Relaxed structures: F-43m ZnS(110) on Pnma LaRhO3(100)

2 cells of ZnS(110) on 1 of LaRhO3(100), with [001] along [001]; the film is strained by +3.8% and +2.7% in the plane and −2.0% along its normal. The learned potential PET-MAD placed the film on the substrate, for up to three pairs of terminations. DFT then relaxed up to 6 Å on each side of the interface, with the rest of the substrate held and the rest of the film rigid, and the same atoms of each slab alone.

The strained slab of F-43m ZnS(110) alone (20 S and 20 Zn atoms), relaxed in r2SCAN+rVV10:
40
Lattice="5.5137 0 0 0 7.8813 0 0 0 30.24" pbc="T T F"
S 4.549 0.001 6.669
S 4.549 3.941 6.669
Zn 0.047 1.972 7.194
Zn 0.047 5.913 7.193
Zn 3.187 3.939 8.539
Zn 3.187 7.88 8.539
S 1.858 1.969 8.609
S 1.858 5.91 8.609
Zn 0.428 1.967 10.491
S 4.603 3.938 10.456
Zn 0.428 5.908 10.491
S 4.603 7.878 10.456
S 1.865 1.964 12.329
Zn 3.197 3.934 12.33
S 1.865 5.905 12.329
Zn 3.197 7.875 12.33
Zn 0.44 1.964 14.191
S 4.622 3.935 14.19
Zn 0.44 5.905 14.191
S 4.622 7.875 14.19
S 1.865 1.964 16.052
Zn 3.197 3.934 16.052
S 1.865 5.905 16.052
Zn 3.197 7.875 16.052
Zn 0.44 1.964 17.914
S 4.622 3.935 17.913
Zn 0.44 5.905 17.914
S 4.622 7.875 17.913
Zn 3.188 0.001 19.75
Zn 3.188 3.942 19.75
S 1.849 1.971 19.788
S 1.849 5.912 19.788
S 4.62 0.006 21.633
S 4.62 3.947 21.633
Zn 0.433 1.977 21.703
Zn 0.433 5.917 21.703
Zn 2.809 0.011 23.045
Zn 2.809 3.952 23.045
S 1.801 1.98 23.571
S 1.801 5.921 23.571

The interface (16 La, 48 O, 16 Rh, 20 S and 20 Zn atoms), relaxed in r2SCAN+rVV10:
120
Lattice="5.5137 0 0 0 7.8813 0 0 0 53.76" pbc="T T F"
O 0.769 3.782 6.904
O 4.546 7.867 6.915
O 2.494 1.834 7.598
La 5.409 5.768 7.726
La 5.453 1.83 7.994
Rh 2.443 3.696 8.05
O 3.092 5.752 8.027
Rh 2.888 7.808 7.987
O 1.068 7.503 8.995
O 1.229 4.506 9.344
O 4.052 3.386 9.404
O 3.78 0.299 9.728
O 0.588 1.946 10.47
La 2.694 5.976 10.503
Rh 0.016 0.002 10.727
Rh 0.024 3.881 10.77
O 5.002 5.882 10.88
La 2.872 2.018 11.086
O 1.665 4.33 11.949
O 1.663 7.54 11.919
O 4.436 0.39 12.48
O 4.436 3.55 12.48
La 0.083 5.911 13.279
O 2.22 1.97 13.495
Rh 2.757 0 13.626
Rh 2.757 3.941 13.626
O 3.294 5.911 13.757
La 5.431 1.97 13.973
O 1.078 4.331 14.772
O 1.078 7.491 14.772
O 3.834 0.39 15.34
O 3.834 3.55 15.34
La 2.674 5.911 16.139
O 0.537 1.97 16.355
Rh 0 0 16.486
Rh 0 3.941 16.486
O 4.977 5.911 16.617
La 2.84 1.97 16.833
O 1.679 4.331 17.632
O 1.679 7.491 17.632
O 4.436 0.39 18.201
O 4.436 3.55 18.201
La 0.083 5.911 18.999
O 2.22 1.97 19.216
Rh 2.757 0 19.346
Rh 2.757 3.941 19.346
O 3.294 5.911 19.477
La 5.431 1.97 19.694
O 1.078 4.331 20.492
O 1.078 7.491 20.492
O 3.834 0.39 21.061
O 3.834 3.55 21.061
La 2.674 5.911 21.86
O 0.537 1.97 22.076
Rh 0 0 22.207
Rh 0 3.941 22.207
O 4.977 5.911 22.338
La 2.84 1.97 22.554
O 1.679 4.331 23.353
O 1.679 7.491 23.353
O 4.44 0.355 23.912
O 4.43 3.555 23.89
La 0.115 5.873 24.752
O 2.271 1.983 24.991
Rh 2.79 3.982 25.056
Rh 2.776 7.863 25.067
La 5.461 1.929 25.337
O 3.323 5.924 25.299
O 1.11 7.483 26.197
O 1.227 4.414 26.382
O 3.999 3.52 26.559
O 3.887 0.36 26.805
O 0.47 2.08 27.687
La 2.611 5.963 27.674
Rh 0.13 0.097 28.023
La 2.756 1.987 28.018
Rh 5.376 4.051 27.988
O 4.925 6.041 28.262
O 3.737 3.884 29.149
O 1.892 7.797 29.057
S 4.918 0.513 30.132
S 0.823 4.286 30.129
Zn 4.63 5.879 30.285
Zn 4.574 2.824 30.621
Zn 1.693 0.195 31.094
S 3.031 6.181 31.92
S 2.905 2.187 32.056
Zn 1.875 4.22 32.273
S 0.344 0.238 33.656
Zn 4.465 2.073 33.84
S 0.15 4.198 33.793
Zn 4.453 6.293 33.816
Zn 1.636 0.251 35.625
S 2.968 2.221 35.624
Zn 1.636 4.191 35.625
S 2.968 6.162 35.624
S 0.212 0.251 37.485
Zn 4.393 2.221 37.486
S 0.212 4.191 37.485
Zn 4.393 6.162 37.486
Zn 1.636 0.251 39.348
S 2.968 2.221 39.347
Zn 1.636 4.191 39.348
S 2.968 6.162 39.347
S 0.212 0.251 41.208
Zn 4.393 2.221 41.209
S 0.212 4.191 41.208
Zn 4.393 6.162 41.209
Zn 1.646 0.258 43.045
Zn 1.646 4.199 43.045
S 2.984 2.228 43.083
S 2.984 6.169 43.083
S 0.214 0.263 44.928
S 0.214 4.203 44.928
Zn 4.401 2.233 44.998
Zn 4.401 6.174 44.998
Zn 2.024 0.268 46.34
Zn 2.024 4.208 46.34
S 3.033 2.237 46.866
S 3.033 6.178 46.866
